Relaxed structures: Fd-3m La2Hf2O7(110) on I-42d CuAlS2(110)

1 cell of La2Hf2O7(110) on 2 of CuAlS2(110), with [1-10] along [1-10]; the film is strained by −1.7% and −2.7% in the plane and +1.8% along its normal. The learned potential PET-MAD placed the film on the substrate, for up to three pairs of terminations. DFT then relaxed up to 6 Å on each side of the interface, with the rest of the substrate held and the rest of the film rigid, and the same atoms of each slab alone.

The interface (20 Al, 20 Cu, 20 Hf, 20 La, 70 O and 40 S atoms), relaxed in r2SCAN+rVV10:
190
Lattice="4.3384 6.0726 0 -8.5 6.0726 0 0 0 51.84" pbc="T T F"
S -7.418 5.329 6.533
S -0.998 5.329 6.533
S -3.199 2.352 6.906
S -5.279 8.424 6.906
Cu -5.635 6.247 7.444
Cu 0.784 6.247 7.444
Al -1.331 3.421 7.455
Al -3.411 9.493 7.455
Cu -1.886 5.835 8.554
Cu -3.966 11.908 8.554
S 0.036 2.184 8.714
Al 2.129 3.019 8.735
S -2.045 8.257 8.714
Al 0.048 9.092 8.735
S -4.165 5.283 8.806
S 2.254 5.283 8.806
Cu -1.04 3.022 10.561
S -7.402 5.323 10.63
S -0.983 5.323 10.63
Al -5.267 6.083 10.601
Al 1.153 6.083 10.601
S -5.289 8.342 10.601
S 1.13 8.342 10.601
Cu -3.121 9.095 10.561
S -4.214 5.333 12.449
S 2.205 5.333 12.449
Al 0 0 12.473
S 0.008 2.257 12.498
Cu -4.25 3.036 12.473
Cu 2.169 3.036 12.473
Al -2.081 6.073 12.473
S -2.073 8.33 12.498
Al -1.04 3.036 14.339
S -1.033 5.293 14.315
Cu -5.29 6.073 14.339
Cu 1.129 6.073 14.339
Al -3.121 9.109 14.339
S -3.114 11.366 14.315
S -3.173 2.297 14.364
S -5.254 8.37 14.364
Cu 0 0 16.205
S 0.036 2.297 16.18
Al -4.25 3.036 16.205
Al 2.169 3.036 16.205
S -4.242 5.293 16.23
S 2.177 5.293 16.23
Cu -2.081 6.073 16.205
S -2.045 8.37 16.18
S -5.283 8.33 18.046
S 1.136 8.33 18.046
Cu -1.04 3.036 18.071
S -7.423 5.333 18.095
S -1.004 5.333 18.095
Al -5.29 6.073 18.071
Al 1.129 6.073 18.071
Cu -3.121 9.109 18.071
S -0.019 2.256 19.926
S -4.203 5.33 19.932
S 2.23 5.327 19.906
Al -8.457 6.062 19.945
Al -2.08 6.085 19.94
S -2.047 8.333 19.945
Cu -4.215 3.028 19.983
Cu 2.157 3.02 20.011
Al -1.218 3.027 21.705
S -7.289 5.26 21.7
S -1.051 5.277 21.787
S -5.152 8.239 21.776
Al -3.045 9.071 21.844
Cu 1.166 5.962 21.869
S 1.042 8.324 21.94
Cu -5.046 5.904 22.04
Al 1.897 3.497 22.752
Cu 4.089 6.19 23.043
S 0.125 2.296 23.39
Cu -2.203 6.03 23.598
S 2.225 5.366 23.8
S -2.194 8.366 23.756
Al -0.06 9.125 23.883
S -4.301 5.263 24.071
O 0.607 8.349 25.295
O -1.179 5.663 25.364
La -1.151 3.147 25.894
Hf 0.678 6.319 25.954
O 0.898 4.345 26.378
O 2.612 6.884 26.409
La -2.851 6.396 26.931
O 0.542 1.884 27.343
O -2.407 4.072 27.605
O -4.97 5.727 27.735
O 0.038 6.818 27.746
O -2.437 8.462 27.691
O -4.933 10.372 27.695
La -0.375 9.376 27.779
Hf 1.803 3.369 27.893
Hf 3.87 6.288 27.885
O 0.838 4.293 29.323
O 2.716 6.932 29.331
O -7.677 5.78 29.392
O -5.835 8.344 29.376
Hf -5.66 6.278 29.588
La -3.496 9.248 29.592
Hf 0.694 6.379 29.717
La -1.599 3.526 29.767
O -5.531 4.273 30.009
O 0.538 8.379 30.012
O -3.773 6.785 30.1
O -1.152 5.854 30.216
O -0.441 2.587 31.572
La 1.78 3.253 31.65
O -2.906 4.323 31.63
O 1.425 5.868 31.598
La 3.975 6.326 31.604
Hf -2.524 6.368 31.641
O -6.371 6.797 31.618
O -2.126 8.367 31.637
Hf -0.363 9.378 31.641
O -4.56 10.09 31.58
O -5.535 4.317 33.212
O -1.259 5.844 33.213
O -3.742 6.827 33.215
O 0.533 8.357 33.212
La -1.462 3.3 33.554
Hf -5.708 6.336 33.555
Hf 0.708 6.337 33.554
La -3.541 9.372 33.555
O 0.884 4.316 33.895
O -7.676 5.848 33.898
O 2.676 6.827 33.897
O -5.886 8.356 33.898
O -0.04 2.286 35.491
Hf 1.748 3.301 35.486
O -2.503 4.044 35.488
O -5.036 5.851 35.487
La -2.501 6.335 35.488
Hf 3.918 6.336 35.487
O 0.036 6.818 35.488
O -2.5 8.629 35.488
La -0.332 9.37 35.488
O -4.962 10.387 35.486
O 0.884 4.317 37.078
O -7.678 5.844 37.078
O 2.677 6.827 37.08
O -5.886 8.357 37.078
La -1.461 3.299 37.421
Hf -5.711 6.337 37.419
Hf 0.711 6.336 37.421
La -3.543 9.372 37.42
O -5.535 4.316 37.761
O -1.257 5.848 37.764
O -3.744 6.827 37.762
O 0.534 8.356 37.764
O -0.419 2.556 39.354
La 1.749 3.298 39.354
O -2.881 4.315 39.351
O 1.384 5.851 39.353
Hf -2.501 6.336 39.353
La 3.918 6.335 39.353
O -6.383 6.818 39.354
O -2.121 8.359 39.356
Hf -0.333 9.374 39.352
O -4.583 10.117 39.354
O -5.528 4.325 40.907
O -1.246 5.824 40.911
O -3.746 6.817 40.908
O 0.561 8.351 40.906
La -1.589 3.387 41.188
Hf 0.669 6.364 41.227
Hf -5.674 6.311 41.381
La -3.5 9.346 41.383
O 0.834 4.307 41.649
O 2.67 6.876 41.649
O -7.677 5.832 41.654
O -5.866 8.364 41.656
O 0.025 6.83 43.139
Hf 1.748 3.423 43.151
O -4.869 5.738 43.205
Hf 3.804 6.303 43.153
O -2.404 8.56 43.206
O -2.284 3.885 43.283
La -2.56 6.333 43.347
O -4.942 10.378 43.279
La -4.69 3.363 43.363
O 0.392 1.981 43.621
O 0.944 4.386 44.744
O 2.631 6.749 44.745
Hf 0.563 6.444 44.965
La -1.289 3.188 45.14
O -1.32 5.721 45.331
O 0.628 8.456 45.341

The strained slab of Fd-3m La2Hf2O7(110) alone (20 Hf, 20 La and 70 O atoms), relaxed in r2SCAN+rVV10:
110
Lattice="4.3384 6.0726 0 -8.5 6.0726 0 0 0 33.6" pbc="T T F"
O -1.291 5.698 6.944
O 0.662 8.437 6.943
La -1.264 3.165 7.135
Hf 0.59 6.423 7.308
O 0.963 4.365 7.523
O 2.657 6.737 7.523
O 0.429 1.952 8.631
La -2.5 6.305 8.942
La -0.301 9.383 8.938
O -2.264 3.874 9.004
O -2.383 8.546 9.039
O -4.95 10.38 9.011
Hf 1.749 3.411 9.129
O -4.835 5.712 9.061
Hf 3.814 6.303 9.128
O 0.058 6.803 9.133
O 0.821 4.292 10.617
O -7.664 5.828 10.615
O 2.68 6.894 10.617
O -5.861 8.35 10.615
Hf -5.647 6.292 10.848
La -3.497 9.342 10.85
La -1.578 3.384 11.129
Hf 0.686 6.354 11.083
O -5.54 4.318 11.366
O -1.246 5.846 11.375
O -3.745 6.829 11.367
O 0.54 8.345 11.374
O -0.395 2.539 12.927
La 1.812 3.223 12.927
O -2.882 4.316 12.944
O 1.421 5.829 12.919
La 4.014 6.302 12.927
Hf -2.524 6.364 12.941
O -6.355 6.798 12.914
Hf -0.365 9.387 12.94
O -4.541 10.087 12.889
O -2.105 8.347 12.957
O -5.526 4.311 14.522
O -1.25 5.838 14.523
O -3.734 6.821 14.524
O 0.541 8.351 14.522
La -1.454 3.294 14.864
Hf -5.7 6.33 14.865
Hf 0.716 6.331 14.863
La -3.533 9.366 14.865
O 0.892 4.31 15.204
O -7.668 5.842 15.208
O 2.684 6.821 15.206
O -5.877 8.35 15.208
O -0.031 2.28 16.8
Hf 1.756 3.295 16.796
O -2.494 4.038 16.798
O -5.027 5.845 16.797
La -2.492 6.329 16.797
Hf 3.927 6.33 16.797
O 0.045 6.812 16.798
O -2.492 8.623 16.798
La -0.323 9.364 16.798
O -4.954 10.382 16.795
O 0.893 4.311 18.387
O -7.67 5.838 18.388
O 2.685 6.821 18.39
O -5.878 8.351 18.388
La -1.452 3.293 18.73
Hf -5.703 6.331 18.729
Hf 0.719 6.33 18.731
La -3.534 9.366 18.729
O -5.527 4.31 19.07
O -1.249 5.842 19.074
O -3.735 6.821 19.072
O 0.542 8.35 19.073
O -0.411 2.55 20.664
La 1.758 3.292 20.663
O -2.873 4.309 20.661
O 1.392 5.845 20.663
Hf -2.493 6.33 20.662
La 3.927 6.329 20.663
O -6.374 6.812 20.663
O -2.112 8.353 20.666
Hf -0.324 9.368 20.662
O -4.575 10.111 20.663
O -5.52 4.319 22.217
O -1.238 5.818 22.22
O -3.737 6.811 22.218
O 0.569 8.345 22.215
La -1.581 3.381 22.498
Hf 0.678 6.358 22.537
Hf -5.666 6.305 22.691
La -3.492 9.34 22.693
O 0.843 4.301 22.959
O -7.669 5.826 22.964
O 2.678 6.87 22.959
O -5.858 8.358 22.966
O 0.033 6.824 24.448
Hf 1.756 3.417 24.461
O -4.861 5.732 24.514
Hf 3.812 6.297 24.463
O -2.395 8.554 24.515
O -2.276 3.878 24.593
O -4.933 10.372 24.589
La -4.682 3.357 24.672
La -2.551 6.327 24.657
O 0.401 1.975 24.931
O 0.952 4.38 26.054
O 2.639 6.743 26.055
Hf 0.572 6.438 26.275
La -1.281 3.182 26.449
O -1.312 5.715 26.641
O 0.637 8.45 26.65
